Relaxed structures from a DFT study of Be on In's site at the In core of the 90° Shockley partial in InP (F-43m)

They can include metastable forms and reference structures, such as a clean host or a free molecule. Learned potentials proposed many of the starting structures, and made any amorphous part.

The defect in the dipole's cell (BeIn287P288, charge +2, net moment 1 μB), relaxed in r2SCAN:
576
Lattice="20.4103 -20.5032 0.021 22.9027 20.5032 -0.0398 0 0 16.707" pbc="T T T"
P 11.416 -10.67 0.018
P 21.137 -7.262 0.008
P 28.304 -7.269 0.003
In 16.332 -6.398 0.001
In 23.547 -6.4 0.005
In 30.703 -6.429 0.025
P 30.783 -3.863 0.011
P 37.698 -3.924 -0.003
P 16.476 -3.839 0
P 23.692 -3.839 0.003
In 18.926 -2.986 0.006
In 26.099 -2.96 -0.006
P 19.314 -0.445 0.006
P 36.882 2.938 -0.012
P 22.059 2.988 -0.003
P 15.004 3.11 0.002
In 17.386 3.912 0.009
In 24.481 3.865 -0.009
P 24.594 6.421 -0.004
P 31.881 6.359 0.035
P 17.44 6.451 0.011
In 34.305 7.247 -0.011
In 12.664 7.28 -0.01
In 19.836 7.29 0
In 27.016 7.265 -0.002
P 12.652 9.812 -0.007
P 19.844 9.839 0.004
P 27.052 9.829 -0.01
In 15.049 10.642 0.038
In 22.241 10.7 -0.011
In 29.47 10.681 0
P 29.439 13.249 -0.025
P 22.191 13.258 -0.02
In 17.397 14.033 -0.004
In 24.595 14.11 -0.03
In 31.865 3.779 0.11
P 15.01 13.186 0.091
In 14.54 0.604 0.223
In 33.187 -3.084 0.289
P 33.936 -0.612 0.899
In 12.042 0.635 1.502
P 36.011 -0.625 1.737
In 12.669 -6.313 2.041
P 12.748 -3.722 1.959
P 30.045 -0.497 2.007
In 25.373 0.445 1.995
In 40.882 0.451 2.016
P 11.44 3.071 2.03
In 6.745 3.91 2.029
In 9.061 7.309 2.044
In 23.239 17.517 2.036
P 22.894 20.069 2.001
P 17.637 -17.506 2.078
In 20.046 -16.647 2.078
P 19.918 -14.094 2.084
P 27.088 -14.055 2.073
In 15.029 -13.266 2.094
In 22.321 -13.238 2.081
P 15.035 -10.685 2.092
P 22.288 -10.684 2.086
P 29.45 -10.662 2.086
In 31.862 -9.883 2.096
In 10.21 -9.767 2.107
In 17.463 -9.825 2.095
In 24.689 -9.827 2.083
P 17.515 -7.256 2.103
P 24.723 -7.272 2.088
P 31.847 -7.35 2.098
P 10.224 -7.173 2.086
In 19.944 -6.406 2.097
In 27.121 -6.421 2.086
P 27.226 -3.864 2.079
P 5.226 -3.821 2.088
P 20.093 -3.843 2.105
In 36.518 -3.137 2.1
In 22.522 -2.971 2.088
In 29.622 -3.038 2.095
In 7.647 -2.942 2.103
In 15.279 -2.943 2.072
P 7.245 -0.386 2.129
P 22.925 -0.428 2.064
In 4.774 0.438 2.084
In 18.242 0.432 2.132
P 4.396 2.98 2.06
P 18.497 2.984 2.098
P 25.7 2.992 2.066
In 35.545 3.72 2.076
In 28.158 3.824 2.073
In 20.897 3.857 2.092
In 13.805 3.978 2.058
P 35.507 6.319 2.065
P 21 6.413 2.091
P 28.239 6.392 2.08
P 13.848 6.5 2.093
In 30.673 7.236 2.127
In 16.258 7.283 2.102
In 23.403 7.282 2.086
P 16.251 9.823 2.12
P 23.435 9.841 2.081
P 30.702 9.821 2.089
In 18.644 10.674 2.095
In 25.846 10.696 2.078
P 18.593 13.224 2.093
P 25.812 13.26 2.064
In 20.98 14.094 2.072
In 28.226 14.118 2.067
P 20.852 16.651 2.05
In 34.229 -6.53 2.226
P 15.849 -0.441 2.158
P 33.033 2.885 2.248
P 34.169 -3.993 2.412
In 32.35 0.417 2.648
P 12.194 -0.407 3.894
P 39.589 -0.431 4.035
In 28.821 0.427 4.04
In 37.1 0.43 3.982
In 11.595 -2.914 4.103
P 3.565 -0.452 4.136
P 26.432 -0.44 4.135
In 1.15 0.438 4.13
P 14.91 2.986 4.135
P 36.858 2.973 4.142
P 7.91 3.127 4.142
In 39.297 3.841 4.12
In 10.295 3.981 4.114
P 10.261 6.506 4.131
P 24.446 16.65 4.131
In 19.647 17.531 4.126
P 21.234 -17.518 4.17
In 23.623 -16.647 4.169
P 16.28 -14.102 4.175
P 23.507 -14.099 4.174
In 18.7 -13.246 4.172
In 25.894 -13.237 4.173
P 11.415 -10.676 4.189
P 18.679 -10.686 4.176
P 25.856 -10.692 4.178
In 28.248 -9.856 4.176
In 13.831 -9.775 4.173
In 21.093 -9.831 4.176
P 21.14 -7.272 4.18
P 28.249 -7.32 4.18
P 13.859 -7.186 4.159
In 30.661 -6.584 4.192
In 16.311 -6.373 4.188
In 23.549 -6.411 4.177
In 9.02 -6.267 4.183
P 30.641 -4.063 4.169
P 23.685 -3.852 4.174
P 37.712 -3.896 4.201
P 16.427 -3.805 4.202
P 9.043 -3.651 4.176
In 3.945 -3 4.168
In 18.898 -2.97 4.189
In 26.09 -2.988 4.167
P 19.336 -0.435 4.248
In 14.65 0.428 4.225
In 21.775 0.437 4.184
P 29.352 2.947 4.184
P 22.078 2.987 4.174
In 17.314 3.841 4.177
In 24.5 3.857 4.159
P 17.406 6.396 4.19
P 24.61 6.419 4.167
P 31.876 6.352 4.24
In 34.306 7.236 4.159
In 12.662 7.312 4.18
In 19.806 7.255 4.179
In 27.031 7.277 4.166
P 12.645 9.844 4.182
P 19.829 9.81 4.18
P 27.075 9.847 4.162
In 15.057 10.628 4.216
In 22.225 10.68 4.171
In 29.496 10.721 4.17
P 22.178 13.238 4.161
P 29.502 13.306 4.15
In 17.401 14.052 4.188
In 24.578 14.092 4.151
In 8.251 0.618 4.28
In 31.848 3.771 4.331
P 15.031 13.164 4.267
In 32.927 -3.118 4.49
P 32.249 -0.631 5.128
In 10.937 0.633 5.819
P 30.17 -0.63 5.951
P 36.132 -0.497 6.127
In 40.828 0.437 6.133
In 29.583 -3.124 6.243
In 4.666 0.442 6.236
P 4.39 2.989 6.238
P 11.423 3.089 6.201
In 13.843 3.882 6.245
In 28.123 3.853 6.246
P 35.557 6.406 6.247
In 9.063 7.304 6.23
P 25.805 13.245 6.238
In 20.975 14.096 6.246
In 28.218 14.099 6.233
P 20.84 16.655 6.219
In 23.227 17.521 6.216
P 22.864 20.073 6.168
P 17.607 -17.515 6.254
In 20.023 -16.657 6.257
P 19.905 -14.101 6.265
P 27.088 -14.059 6.27
In 15.072 -13.222 6.264
In 22.31 -13.246 6.266
P 15.051 -10.652 6.258
P 22.279 -10.69 6.27
P 29.451 -10.663 6.266
In 31.856 -9.861 6.295
In 10.212 -9.771 6.279
In 17.479 -9.816 6.263
In 24.68 -9.836 6.272
P 17.528 -7.254 6.262
P 24.71 -7.283 6.272
P 31.847 -7.326 6.303
P 10.222 -7.177 6.277
In 19.954 -6.405 6.267
In 27.11 -6.45 6.275
In 12.662 -6.311 6.267
P 27.19 -3.897 6.269
P 5.21 -3.843 6.25
P 20.101 -3.848 6.266
P 12.728 -3.716 6.273
In 7.626 -2.957 6.255
In 22.527 -2.979 6.264
In 36.512 -3.044 6.273
In 15.239 -2.922 6.308
P 7.074 -0.433 6.298
P 22.928 -0.437 6.275
In 18.097 0.436 6.317
In 25.342 0.459 6.253
P 18.475 2.978 6.267
P 25.681 3.002 6.259
In 20.887 3.844 6.257
In 35.641 3.844 6.272
In 6.75 3.904 6.264
P 13.834 6.428 6.252
P 20.996 6.403 6.264
P 28.228 6.413 6.262
In 16.236 7.259 6.28
In 23.402 7.269 6.254
In 30.66 7.262 6.304
P 16.243 9.803 6.303
P 23.433 9.829 6.256
P 30.698 9.837 6.266
In 18.639 10.654 6.268
In 25.844 10.682 6.25
P 18.596 13.204 6.266
In 34.24 -6.52 6.37
P 15.619 -0.378 6.426
P 33.221 2.942 6.428
P 34.194 -3.978 6.485
In 33.849 0.466 6.817
P 10.502 -0.467 8.089
In 29.121 0.437 8.194
In 37.368 0.405 8.163
P 21.229 -17.52 8.344
P 13.886 -7.219 8.336
In 3.966 -2.989 8.345
In 26.099 -2.96 8.349
In 11.267 -2.943 8.273
P 39.758 -0.451 8.267
P 26.63 -0.431 8.266
In 1.129 0.431 8.322
In 21.736 0.44 8.343
P 36.881 2.937 8.341
P 7.928 3.013 8.331
P 29.387 2.977 8.312
In 24.481 3.864 8.345
In 39.295 3.854 8.317
In 10.27 3.952 8.292
P 24.594 6.419 8.35
P 10.252 6.479 8.313
In 34.306 7.247 8.341
In 12.659 7.273 8.335
P 12.65 9.807 8.346
P 27.051 9.826 8.345
In 22.237 10.695 8.344
P 29.438 13.245 8.332
P 22.185 13.253 8.336
In 17.396 14.032 8.35
In 24.588 14.103 8.327
P 24.46 16.662 8.305
In 19.644 17.496 8.316
In 23.621 -16.652 8.353
P 16.28 -14.09 8.356
P 23.514 -14.099 8.353
In 18.699 -13.237 8.356
In 25.903 -13.226 8.365
P 11.417 -10.671 8.368
P 18.674 -10.676 8.357
P 25.88 -10.675 8.361
In 13.839 -9.797 8.353
In 21.089 -9.822 8.357
In 28.278 -9.825 8.361
P 21.137 -7.262 8.361
P 28.305 -7.271 8.364
In 8.942 -6.369 8.371
In 16.332 -6.399 8.355
In 23.547 -6.4 8.359
In 30.703 -6.429 8.383
P 30.783 -3.864 8.366
P 37.698 -3.925 8.35
P 8.839 -3.802 8.382
P 16.474 -3.84 8.354
P 23.692 -3.839 8.356
In 18.925 -2.987 8.36
P 3.571 -0.442 8.353
P 19.316 -0.447 8.369
In 8.144 0.462 8.443
P 22.059 2.987 8.352
P 14.998 3.101 8.355
In 17.379 3.907 8.36
P 17.436 6.446 8.368
P 31.882 6.359 8.389
In 19.832 7.286 8.354
In 27.016 7.263 8.353
P 19.84 9.835 8.36
In 15.046 10.639 8.39
In 29.47 10.678 8.357
P 15.008 13.184 8.444
In 31.866 3.779 8.464
In 33.187 -3.084 8.643
In 14.548 0.591 8.572
P 33.938 -0.613 9.252
In 12.029 0.653 9.781
P 36.012 -0.628 10.09
P 12.74 -3.697 10.311
In 25.374 0.446 10.35
P 11.44 3.073 10.346
P 17.631 -17.507 10.433
In 20.039 -16.647 10.435
P 19.914 -14.094 10.44
P 27.091 -14.103 10.444
In 15.029 -13.267 10.446
In 22.317 -13.239 10.44
P 15.035 -10.685 10.444
P 22.286 -10.684 10.442
P 29.45 -10.694 10.447
In 17.463 -9.825 10.448
In 24.684 -9.823 10.443
P 24.721 -7.269 10.444
P 10.233 -7.185 10.445
In 27.119 -6.421 10.444
In 12.667 -6.294 10.396
P 27.225 -3.863 10.434
P 5.227 -3.81 10.447
In 22.521 -2.97 10.441
In 29.622 -3.038 10.45
In 15.275 -2.947 10.426
P 30.046 -0.497 10.361
P 22.926 -0.428 10.42
In 4.756 0.425 10.444
In 40.866 0.449 10.378
P 4.393 2.972 10.414
P 25.701 2.992 10.42
In 35.545 3.719 10.429
In 28.158 3.824 10.427
In 6.769 3.852 10.44
In 20.893 3.855 10.446
In 13.802 3.979 10.409
P 35.507 6.317 10.417
P 21 6.411 10.444
P 28.239 6.392 10.435
P 13.841 6.498 10.443
In 9.06 7.271 10.413
In 23.403 7.281 10.44
P 23.436 9.841 10.435
P 30.704 9.819 10.445
In 25.847 10.698 10.431
P 18.589 13.22 10.448
P 25.815 13.262 10.419
In 20.975 14.09 10.428
In 28.229 14.127 10.421
P 20.844 16.646 10.405
In 23.23 17.514 10.393
P 22.872 20.064 10.375
In 31.856 -9.897 10.451
In 10.215 -9.775 10.461
P 31.844 -7.362 10.452
P 17.515 -7.256 10.456
In 19.944 -6.406 10.45
P 20.093 -3.844 10.458
In 36.516 -3.141 10.454
In 7.631 -2.877 10.51
P 15.841 -0.446 10.52
In 18.235 0.431 10.492
P 18.492 2.983 10.45
In 30.674 7.235 10.482
In 16.251 7.28 10.456
P 16.246 9.819 10.474
In 18.639 10.67 10.451
In 34.225 -6.536 10.58
P 33.033 2.884 10.602
P 7.235 -0.32 10.68
P 34.167 -3.999 10.765
In 32.351 0.416 11.001
P 12.095 -0.363 12.255
In 37.094 0.429 12.338
P 39.579 -0.435 12.397
In 28.822 0.428 12.393
In 10.228 3.819 12.439
P 21.231 -17.517 12.524
In 23.625 -16.657 12.523
P 16.277 -14.103 12.528
P 23.505 -14.106 12.528
In 18.697 -13.246 12.527
In 25.894 -13.245 12.524
P 11.419 -10.683 12.543
P 18.677 -10.686 12.531
P 25.855 -10.699 12.53
In 28.248 -9.867 12.529
In 13.832 -9.774 12.523
In 21.09 -9.831 12.53
P 21.139 -7.272 12.533
P 28.249 -7.329 12.533
P 13.861 -7.184 12.506
In 30.66 -6.589 12.545
In 16.313 -6.373 12.542
In 23.545 -6.406 12.531
In 9.024 -6.276 12.533
P 30.641 -4.068 12.522
P 23.684 -3.849 12.527
P 9.06 -3.672 12.52
In 3.936 -2.992 12.522
In 18.899 -2.971 12.542
In 26.089 -2.986 12.52
In 11.59 -2.894 12.461
P 3.552 -0.449 12.505
P 26.433 -0.439 12.489
In 1.145 0.439 12.494
In 21.773 0.437 12.539
Be 7.659 0.709 12.509
P 7.881 2.832 12.497
P 29.352 2.947 12.538
P 14.9 2.983 12.488
P 22.077 2.987 12.527
P 36.855 2.972 12.497
In 17.308 3.836 12.529
In 39.294 3.84 12.476
In 24.499 3.857 12.513
P 10.231 6.379 12.489
P 17.403 6.393 12.542
P 24.611 6.42 12.52
In 34.308 7.231 12.512
In 12.62 7.261 12.528
In 19.804 7.253 12.532
In 27.031 7.279 12.519
P 12.626 9.802 12.534
P 19.828 9.808 12.533
P 27.076 9.849 12.515
In 22.225 10.679 12.524
In 29.496 10.723 12.524
P 22.178 13.236 12.514
P 29.503 13.308 12.502
In 17.391 14.042 12.542
In 24.579 14.092 12.505
P 24.442 16.648 12.485
In 19.641 17.526 12.481
P 37.706 -3.905 12.555
P 16.428 -3.806 12.556
P 19.333 -0.435 12.605
In 14.606 0.422 12.557
P 31.877 6.35 12.593
In 15.037 10.606 12.569
P 15.022 13.147 12.62
In 31.848 3.77 12.684
In 32.926 -3.122 12.844
P 32.25 -0.633 13.481
P 30.17 -0.631 14.304
P 7.251 -0.304 14.359
In 11.328 0.637 14.41
In 7.642 -2.866 14.538
P 36.129 -0.499 14.484
In 40.826 0.437 14.491
In 6.776 3.863 14.548
P 22.861 20.072 14.529
P 17.607 -17.515 14.608
In 20.023 -16.657 14.611
P 19.903 -14.102 14.619
P 27.094 -14.094 14.604
In 15.071 -13.222 14.618
In 22.309 -13.248 14.616
P 15.051 -10.653 14.609
P 22.277 -10.691 14.622
P 29.453 -10.688 14.613
In 31.853 -9.872 14.645
In 10.215 -9.779 14.631
In 17.479 -9.816 14.618
In 24.676 -9.833 14.618
P 17.529 -7.255 14.617
P 24.707 -7.28 14.623
P 10.229 -7.188 14.623
In 19.954 -6.405 14.621
In 27.108 -6.448 14.624
In 12.667 -6.316 14.614
P 27.189 -3.896 14.62
P 5.238 -3.807 14.595
P 20.101 -3.849 14.62
P 12.736 -3.72 14.617
In 29.583 -3.125 14.595
In 22.527 -2.978 14.618
In 36.509 -3.047 14.627
P 22.93 -0.437 14.627
In 4.768 0.434 14.553
In 25.343 0.46 14.606
P 4.402 2.979 14.585
P 18.473 2.979 14.62
P 25.681 3.003 14.612
P 11.437 3.124 14.576
In 20.887 3.845 14.61
In 35.64 3.844 14.628
In 13.867 3.912 14.599
In 28.123 3.854 14.599
P 13.835 6.447 14.606
P 20.998 6.405 14.617
P 28.228 6.414 14.615
P 35.557 6.404 14.603
In 9.063 7.274 14.569
In 16.24 7.266 14.63
In 23.405 7.273 14.607
P 23.439 9.835 14.609
P 30.699 9.837 14.618
In 18.639 10.656 14.62
In 25.851 10.694 14.603
P 18.596 13.205 14.619
P 25.82 13.26 14.589
In 20.976 14.097 14.598
In 28.234 14.128 14.584
P 20.84 16.656 14.573
In 23.227 17.522 14.569
P 31.845 -7.336 14.655
In 34.237 -6.525 14.723
In 15.244 -2.919 14.661
In 18.081 0.439 14.668
In 30.66 7.261 14.657
P 16.242 9.807 14.655
P 34.193 -3.983 14.839
P 15.594 -0.368 14.768
P 33.22 2.941 14.782
In 33.847 0.465 15.171
P 10.529 -0.495 16.5
In 29.121 0.436 16.547
In 37.366 0.406 16.517
In 11.285 -2.986 16.628
P 39.756 -0.451 16.623
P 26.63 -0.431 16.619
In 8.159 0.494 16.616
P 21.239 -17.521 16.693
In 23.63 -16.655 16.691
P 16.28 -14.09 16.711
P 23.517 -14.101 16.701
In 18.7 -13.236 16.71
In 25.903 -13.223 16.686
P 18.674 -10.675 16.712
P 25.88 -10.672 16.7
In 13.84 -9.801 16.705
In 21.089 -9.822 16.71
In 28.278 -9.822 16.699
P 13.889 -7.225 16.686
In 8.942 -6.368 16.702
P 8.841 -3.798 16.671
In 3.98 -2.979 16.691
P 3.631 -0.427 16.672
In 1.17 0.433 16.655
In 21.735 0.441 16.693
P 7.932 3.036 16.663
P 29.387 2.977 16.665
In 39.296 3.854 16.671
In 10.281 3.959 16.687
P 10.257 6.484 16.668
P 24.472 16.67 16.655
In 19.645 17.497 16.669
